Relaxed surfaces of Ti2Ni3Ge (P63/mmc)

Miller indices refer to the conventional cell with roughly a = 4.9 Å, c = 7.6 Å. A slab's termination, or an adsorbate's site, needn't be the most stable one. Unless it was free, the lattice is the bulk crystal's, which may come from another functional.

A (0001) slab (4 Ge, 12 Ni and 8 Ti atoms, net moment 6.6 μB), relaxed in r2SCAN with the first 8 atoms held:
24
Lattice="4.8297 0 0 -2.4148 4.1826 0 0 0 28.4838" pbc="T T F"
Ge 0 0 11.631
Ti 0 2.788 12.11
Ni 1.241 0.717 13.531
Ni 3.588 0.717 13.531
Ni 2.415 2.749 13.531
Ti 0 2.788 14.953
Ge 0 0 15.432
Ti 2.415 1.394 15.911
Ge 0 0 7.595
Ti 0 2.788 7.651
Ti 2.415 1.394 8.355
Ni 0 1.412 9.709
Ni -1.192 3.477 9.709
Ni 1.192 3.477 9.709
Ti 2.415 1.394 11.112
Ni 0 1.441 17.338
Ni -1.167 3.462 17.338
Ni 1.167 3.462 17.338
Ti 2.415 1.394 18.736
Ge 0 0 19.161
Ti 0 2.788 19.865
Ni 1.243 0.718 20.97
Ni 3.586 0.718 20.97
Ni 2.415 2.747 20.97

A (10-12) slab (8 Ge, 24 Ni and 16 Ti atoms, net moment 11.1 μB), relaxed in r2SCAN:
48
Lattice="4.8297 0 0 0 11.3038 0 0 0 25.7242" pbc="T T F"
Ti 0 2.897 7.717
Ni 1.178 0.336 7.969
Ni 3.652 0.336 7.969
Ti 2.415 9.208 8.287
Ni 0 5.449 8.393
Ge 0 7.694 8.379
Ge 2.415 2.188 8.529
Ni 0 9.962 9.022
Ti 2.415 6.2 9.253
Ni 1.177 3.873 9.637
Ni 3.652 3.873 9.637
Ti 0 1.325 9.976
Ti 2.415 10.974 10.188
Ni 1.231 8.367 10.445
Ni 3.599 8.367 10.445
Ti 0 6.019 10.931
Ni 2.415 2.235 10.994
Ge 0 10.174 11.432
Ge 2.415 4.573 11.536
Ni 2.415 6.917 11.882
Ti 0 3.286 12.054
Ni 1.238 0.702 12.343
Ni 3.592 0.702 12.343
Ti 2.415 9.459 12.652
Ti 0 7.898 13.072
Ni 1.177 5.352 13.381
Ni 3.653 5.352 13.381
Ti 2.415 2.767 13.67
Ni 0 10.441 13.842
Ge 0 1.48 14.188
Ge 2.415 7.183 14.292
Ni 0 3.819 14.73
Ti 2.415 0.035 14.793
Ni 1.184 8.99 15.279
Ni 3.646 8.99 15.279
Ti 0 6.384 15.536
Ti 2.415 4.729 15.748
Ni 1.238 2.181 16.087
Ni 3.592 2.181 16.087
Ti 0 11.158 16.471
Ni 2.415 7.396 16.702
Ge 0 3.865 17.196
Ni 2.415 0.605 17.331
Ge 2.415 9.663 17.345
Ti 0 8.15 17.437
Ni 1.237 5.718 17.755
Ni 3.592 5.718 17.755
Ti 2.415 3.157 18.007

A (10-11) slab (12 Ge, 36 Ni and 24 Ti atoms, net moment 18.3 μB), relaxed in r2SCAN:
72
Lattice="4.8297 0 0 0 17.3543 0 0 0 25.6939" pbc="T T F"
Ge 0 3.431 7.4
Ni 0 1.212 7.805
Ti 0 15.6 7.98
Ti 2.415 6.973 8.096
Ni 2.415 10.619 8.141
Ti 2.415 2.402 8.408
Ti 0 10.997 8.61
Ni 1.236 4.745 8.87
Ni 3.593 4.745 8.87
Ni 1.243 13.131 8.865
Ni 3.586 13.131 8.865
Ge 2.415 15.24 9.045
Ge 0 6.76 9.18
Ni 1.247 8.802 9.435
Ni 3.583 8.802 9.435
Ni 1.18 17.3 9.391
Ni 3.65 17.3 9.391
Ti 0 2.319 10.026
Ti 2.415 11.105 10.299
Ti 0 14.932 10.474
Ni 2.415 3.683 10.64
Ti 2.415 6.439 10.669
Ni 0 12.306 10.703
Ge 2.415 1.307 10.971
Ge 0 9.945 11.138
Ti 0 4.923 11.332
Ni 2.415 16.283 11.264
Ni 0 7.636 11.375
Ti 2.415 13.683 11.429
Ti 0 0.131 11.881
Ti 2.415 8.824 12.079
Ni 1.17 2.637 12.527
Ni 3.659 2.637 12.527
Ni 1.234 11.306 12.637
Ni 3.596 11.306 12.637
Ge 2.415 4.645 12.847
Ge 0 13.322 12.847
Ni 1.234 15.338 13.057
Ni 3.596 15.338 13.057
Ni 1.17 6.653 13.167
Ni 3.659 6.653 13.167
Ti 2.415 0.465 13.615
Ti 0 9.158 13.813
Ni 0 1.654 14.319
Ti 2.415 12.961 14.265
Ti 0 4.366 14.362
Ni 2.415 10.361 14.43
Ge 0 16.699 14.556
Ge 2.415 7.983 14.723
Ti 2.415 2.851 15.025
Ni 0 14.338 14.991
Ni 2.415 5.606 15.054
Ti 0 11.712 15.219
Ti 2.415 15.539 15.395
Ti 0 6.971 15.667
Ni 1.247 0.488 16.259
Ni 3.583 0.488 16.259
Ni 1.18 9.344 16.303
Ni 3.65 9.344 16.303
Ge 0 2.53 16.514
Ge 2.415 11.404 16.648
Ni 1.236 4.544 16.823
Ni 3.593 4.544 16.823
Ni 1.243 13.513 16.829
Ni 3.586 13.513 16.829
Ti 0 15.647 17.084
Ti 2.415 6.887 17.286
Ti 2.415 2.316 17.597
Ni 2.415 16.025 17.553
Ti 0 11.044 17.714
Ni 0 8.078 17.889
Ge 0 5.858 18.294

A (10-13) slab (10 Ge, 30 Ni and 20 Ti atoms, net moment 16.9 μB), relaxed in r2SCAN with the first 19 atoms held:
60
Lattice="4.8297 0 0 2.4148 14.6713 0 0 0 25.336" pbc="T T F"
Ni 3.588 12.692 10.772
Ni 6.071 12.692 10.772
Ti 2.415 0.529 10.914
Ni 4.83 4.181 11.484
Ge 2.415 7.517 11.685
Ni 4.83 10.853 11.886
Ti 2.415 14.505 12.456
Ni 1.241 2.342 12.598
Ni 3.588 2.342 12.598
Ti 2.415 4.884 12.72
Ti 4.83 6.573 12.817
Ge 4.83 13.064 12.768
Ni 3.656 9.115 12.939
Ni 6.003 9.115 12.939
Ti 2.415 11.623 13.081
Ni 2.415 0.603 13.651
Ge 4.83 3.94 13.852
Ni 2.415 7.276 14.053
Ti 4.83 10.927 14.623
Ge 2.415 14.618 7.373
Ni 2.415 3.424 7.845
Ge 2.415 5.639 8.228
Ti 4.83 7.148 8.401
Ti 4.83 14.036 8.444
Ni 1.23 1.605 8.637
Ni 3.6 1.605 8.637
Ni 3.599 9.566 8.62
Ni 6.06 9.566 8.62
Ti 2.415 12.254 8.57
Ti 4.83 4.126 8.784
Ge 4.83 11.42 9.143
Ni 2.415 7.712 9.296
Ni 2.415 14.463 9.784
Ti 2.415 3.446 10.284
Ni 1.185 5.898 10.396
Ni 3.644 5.898 10.396
Ge 4.83 1.994 10.614
Ti 4.83 8.472 10.627
Ti 2.415 10.194 10.709
Ti 4.83 1.28 14.817
Ni 3.594 13.413 14.766
Ni 6.065 13.413 14.766
Ti 2.415 2.978 14.92
Ge 2.415 9.496 14.892
Ni 1.228 5.568 15.145
Ni 3.602 5.568 15.145
Ti 4.83 8.022 15.258
Ni 2.415 11.695 15.97
Ni 4.83 3.758 16.242
Ge 2.415 0.146 16.253
Ti 2.415 7.351 16.758
Ni 3.651 9.842 16.842
Ni 6.008 9.842 16.842
Ti 4.83 12.159 16.949
Ti 2.415 13.954 16.9
Ni 1.176 1.925 16.966
Ni 3.653 1.925 16.966
Ti 2.415 4.336 17.144
Ge 4.83 5.821 17.322
Ni 4.83 8.041 17.685

A (11-20) slab (10 Ge, 30 Ni and 20 Ti atoms, net moment 14.4 μB), relaxed in r2SCAN:
60
Lattice="7.6025 0 0 0 8.3652 0 0 0 26.706" pbc="T T F"
Ni 1.901 3.977 7.499
Ni 5.702 4.388 7.499
Ge 0 0 8.441
Ge 3.801 0 8.441
Ni 1.901 1.454 8.595
Ti 4.172 2.754 8.645
Ti 7.232 2.754 8.645
Ti 0.371 5.611 8.645
Ti 3.43 5.611 8.645
Ni 5.702 6.911 8.595
Ni 5.702 0.782 9.66
Ni 1.901 3.495 9.721
Ni 5.702 4.87 9.721
Ni 1.901 7.583 9.66
Ti 0.464 1.376 10.919
Ti 3.337 1.376 10.919
Ni 5.702 2.741 10.933
Ni 1.901 5.625 10.933
Ti 4.265 6.989 10.919
Ti 7.138 6.989 10.919
Ge 0 4.183 11
Ge 3.801 4.183 11
Ni 5.702 0.694 12.078
Ni 1.901 7.671 12.078
Ni 1.901 3.455 12.188
Ni 5.702 4.91 12.188
Ge 0 0 13.353
Ge 3.801 0 13.353
Ni 1.901 1.421 13.353
Ti 4.271 2.781 13.353
Ti 7.133 2.781 13.353
Ti 0.469 5.584 13.353
Ti 3.332 5.584 13.353
Ni 5.702 6.944 13.353
Ni 1.901 3.455 14.518
Ni 5.702 4.91 14.518
Ni 5.702 0.694 14.628
Ni 1.901 7.671 14.628
Ge 0 4.183 15.706
Ge 3.801 4.183 15.706
Ti 0.464 1.376 15.787
Ti 3.337 1.376 15.787
Ni 5.702 2.741 15.773
Ni 1.901 5.625 15.773
Ti 4.265 6.989 15.787
Ti 7.138 6.989 15.787
Ni 5.702 0.782 17.046
Ni 1.901 3.495 16.985
Ni 5.702 4.87 16.985
Ni 1.901 7.583 17.046
Ni 1.901 1.454 18.112
Ti 4.172 2.754 18.061
Ti 7.232 2.754 18.061
Ti 0.371 5.611 18.061
Ti 3.43 5.611 18.061
Ni 5.702 6.911 18.112
Ge 0 0 18.265
Ge 3.801 0 18.265
Ni 1.901 3.977 19.207
Ni 5.702 4.388 19.207

A (11-22) slab (12 Ge, 36 Ni and 24 Ti atoms, net moment 18.6 μB), relaxed in r2SCAN:
72
Lattice="8.3652 0 0 0 9.0069 0 0 0 26.9299" pbc="T T F"
Ni 1.465 4.88 7.731
Ge 8.287 6.584 8.138
Ti 6.902 1.595 8.34
Ge 4.193 1.963 8.274
Ni 3.548 4.283 8.395
Ti 5.593 5.99 8.355
Ni 0.875 8.856 8.421
Ni 7.695 4.277 8.467
Ni 4.582 8.672 8.464
Ti 1.48 2.349 8.604
Ti 2.725 6.774 8.75
Ni 6.874 8.08 9.268
Ni 5.646 3.527 9.394
Ti 2.793 0.31 10.171
Ti 1.395 4.661 10.161
Ge 8.36 0.592 10.425
Ni 3.482 2.827 10.431
Ni 7.691 2.886 10.356
Ni 0.693 7.306 10.359
Ni 4.887 7.375 10.367
Ge 4.187 5.09 10.49
Ti 5.586 1.003 10.632
Ti 6.984 5.546 10.676
Ni 1.442 2.219 11.421
Ni 2.728 6.732 11.38
Ti 5.586 3.391 12.165
Ti 6.955 7.93 12.172
Ni 3.469 1.584 12.426
Ni 0.703 6.097 12.394
Ni 7.652 1.563 12.471
Ge 8.361 3.825 12.455
Ni 4.89 6.076 12.497
Ge 4.173 8.329 12.453
Ti 2.788 4.24 12.739
Ti 1.381 8.696 12.68
Ni 5.621 0.93 13.463
Ni 6.926 5.43 13.467
Ti 1.394 2.12 14.19
Ti 2.802 6.671 14.25
Ni 7.658 0.284 14.433
Ni 3.48 0.262 14.536
Ge 4.187 2.535 14.475
Ni 0.714 4.776 14.504
Ni 4.895 4.797 14.458
Ge 0.01 7.038 14.477
Ti 6.962 2.969 14.765
Ti 5.593 7.437 14.758
Ni 2.741 4.141 15.509
Ni 1.455 8.634 15.55
Ti 5.564 0.814 16.254
Ti 6.962 5.357 16.297
Ge 8.361 1.27 16.44
Ni 0.701 3.533 16.499
Ge 4.188 5.768 16.505
Ni 4.856 3.474 16.574
Ni 7.661 7.992 16.563
Ni 3.49 8.06 16.571
Ti 2.788 1.699 16.769
Ti 1.39 6.05 16.759
Ni 6.902 2.833 17.536
Ni 5.674 7.287 17.662
Ti 1.458 8.592 18.18
Ti 2.702 4.011 18.326
Ni 0.635 2.077 18.535
Ni 4.853 2.083 18.463
Ni 3.307 6.511 18.509
Ni 7.966 6.695 18.466
Ti 6.955 0.37 18.575
Ti 5.646 4.765 18.59
Ge 8.355 4.397 18.656
Ge 4.261 8.783 18.792
Ni 2.718 1.48 19.199

A (20-23) slab (14 Ge, 42 Ni and 28 Ti atoms, net moment 22.9 μB), relaxed in r2SCAN with the first 33 atoms held:
84
Lattice="4.8297 0 0 2.4148 19.714 0 0 0 26.4153" pbc="T T F"
Ni 2.415 3.755 11.046
Ge 2.415 6.133 11.15
Ni 2.415 8.512 11.254
Ni 3.656 18.331 11.3
Ni 6.003 18.331 11.3
Ti 2.415 11.21 11.724
Ti 4.83 4.876 11.92
Ge 4.83 0.539 11.956
Ti 2.415 15.916 11.993
Ti 4.83 9.583 12.189
Ni 1.241 2.461 12.613
Ni 3.588 2.461 12.613
Ni 4.83 12.281 12.659
Ge 4.83 14.659 12.763
Ni 1.173 7.143 12.913
Ni 3.656 7.143 12.913
Ni 4.83 17.038 12.867
Ti 2.415 0.022 13.337
Ti 2.415 13.402 13.533
Ti 2.415 4.728 13.606
Ge 2.415 9.065 13.569
Ti 2.415 18.109 13.802
Ni 3.656 10.987 14.226
Ni 6.003 10.987 14.226
Ni 4.83 1.093 14.272
Ge 4.83 3.471 14.376
Ni 4.83 5.849 14.48
Ni 3.588 15.669 14.526
Ni 6.071 15.669 14.526
Ti 4.83 8.548 14.95
Ti 2.415 2.214 15.146
Ti 4.83 13.254 15.219
Ge 4.83 17.591 15.182
Ti 4.83 3.887 7.679
Ge 4.83 8.992 7.777
Ni 4.83 6.734 8.01
Ni 4.83 11.376 8.142
Ni 1.177 1.405 8.326
Ni 3.653 1.405 8.326
Ge 2.415 3.321 8.624
Ti 4.83 13.827 8.73
Ti 2.415 7.605 8.78
Ti 4.83 18.777 8.958
Ti 2.415 12.077 9.076
Ni 2.415 14.9 9.344
Ni 1.178 5.201 9.373
Ni 3.652 5.201 9.373
Ge 2.415 17.215 9.408
Ni 1.242 9.767 9.648
Ni 3.588 9.767 9.648
Ni 2.415 19.596 9.604
Ti 4.83 2.735 10.142
Ti 4.83 7.381 10.407
Ge 4.83 11.672 10.414
Ti 4.83 16.129 10.391
Ti 2.415 1.088 10.62
Ni 3.589 13.645 10.971
Ni 6.07 13.645 10.971
Ti 2.415 6.977 15.427
Ni 2.415 9.628 15.871
Ge 2.415 12.009 15.931
Ni 3.598 19.549 15.864
Ni 6.062 19.549 15.864
Ni 1.236 4.508 16.148
Ni 3.594 4.508 16.148
Ni 2.415 14.373 16.142
Ti 2.415 16.917 16.519
Ti 4.83 10.758 16.705
Ti 4.83 2.173 16.805
Ge 4.83 6.423 16.874
Ti 4.83 15.212 17.197
Ni 1.195 8.388 17.433
Ni 3.635 8.388 17.433
Ni 2.415 3.057 17.55
Ni 4.83 18.176 17.499
Ni 3.668 12.845 17.702
Ni 5.992 12.845 17.702
Ge 2.415 0.808 17.797
Ti 2.415 5.895 17.848
Ti 2.415 19.025 18.078
Ti 2.415 10.438 18.157
Ge 2.415 14.681 18.575
Ni 3.618 16.689 18.777
Ni 6.042 16.689 18.777

A (11-23) slab (12 Ge, 36 Ni and 24 Ti atoms, net moment 18.8 μB), relaxed in r2SCAN with the first 29 atoms held:
72
Lattice="8.3652 0 0 4.1826 10.5015 0 0 0 25.1646" pbc="T T F"
Ti 6.971 4.185 10.74
Ni 1.434 0.796 10.846
Ni 4.899 6.07 10.822
Ni 9.082 6.023 10.871
Ti 11.154 7.909 10.953
Ge 8.365 8.256 11.283
Ti 5.577 8.603 11.614
Ni 2.749 5.214 11.721
Ni 11.831 10.441 11.745
Ni 7.648 10.488 11.696
Ti 5.577 1.825 11.827
Ge 8.365 2.172 12.158
Ti 2.788 2.519 12.488
Ni 4.899 4.357 12.619
Ni 9.082 4.404 12.57
Ni 9.799 9.632 12.595
Ti 6.971 6.243 12.701
Ge 4.183 6.59 13.032
Ti 9.759 6.937 13.362
Ni 11.831 8.822 13.444
Ni 6.932 3.548 13.469
Ni 7.648 8.775 13.493
Ti 1.394 0.159 13.575
Ge 4.183 0.506 13.906
Ti 6.971 0.853 14.237
Ni 4.899 2.739 14.318
Ni 5.616 7.966 14.343
Ni 9.082 2.692 14.368
Ti 2.788 4.577 14.449
Ti 6.823 0.972 7.738
Ge 4.071 1.2 7.667
Ni 9.831 4.166 7.664
Ni 9.124 9.599 7.676
Ti 1.465 1.703 8.253
Ni 7.687 3.335 8.31
Ni 3.542 3.458 8.254
Ge 8.24 5.612 8.529
Ni 11.087 8.599 8.471
Ti 5.55 5.148 8.574
Ti 2.677 5.923 8.987
Ni 5.607 2.485 9.113
Ni 9.056 7.738 9.082
Ni 4.787 7.692 9.18
Ti 7.036 9.552 9.252
Ge 4.362 10.004 9.273
Ti 9.773 10.278 9.914
Ni 3.482 1.598 9.996
Ni 7.647 1.642 9.965
Ni 6.901 6.917 9.953
Ti 9.763 3.549 10.11
Ge 4.154 3.829 10.462
Ge 8.352 4.929 14.731
Ti 5.578 5.194 15.064
Ni 2.74 1.875 15.25
Ni 3.435 7.133 15.223
Ni 7.652 7.157 15.192
Ti 9.741 8.989 15.284
Ge 4.341 9.284 15.875
Ti 7.021 9.729 15.942
Ni 0.616 1.092 16.037
Ni 4.875 1.045 16.128
Ni 9.758 6.262 16.128
Ti 6.942 2.855 16.172
Ge 4.219 3.258 16.614
Ti 1.474 3.592 16.617
Ni 6.896 0.155 16.738
Ni 3.538 5.446 16.841
Ni 7.572 5.251 16.867
Ti 5.625 7.076 16.873
Ti 10.955 7.844 17.449
Ge 8.205 7.543 17.527
Ni 9.097 9.665 17.521
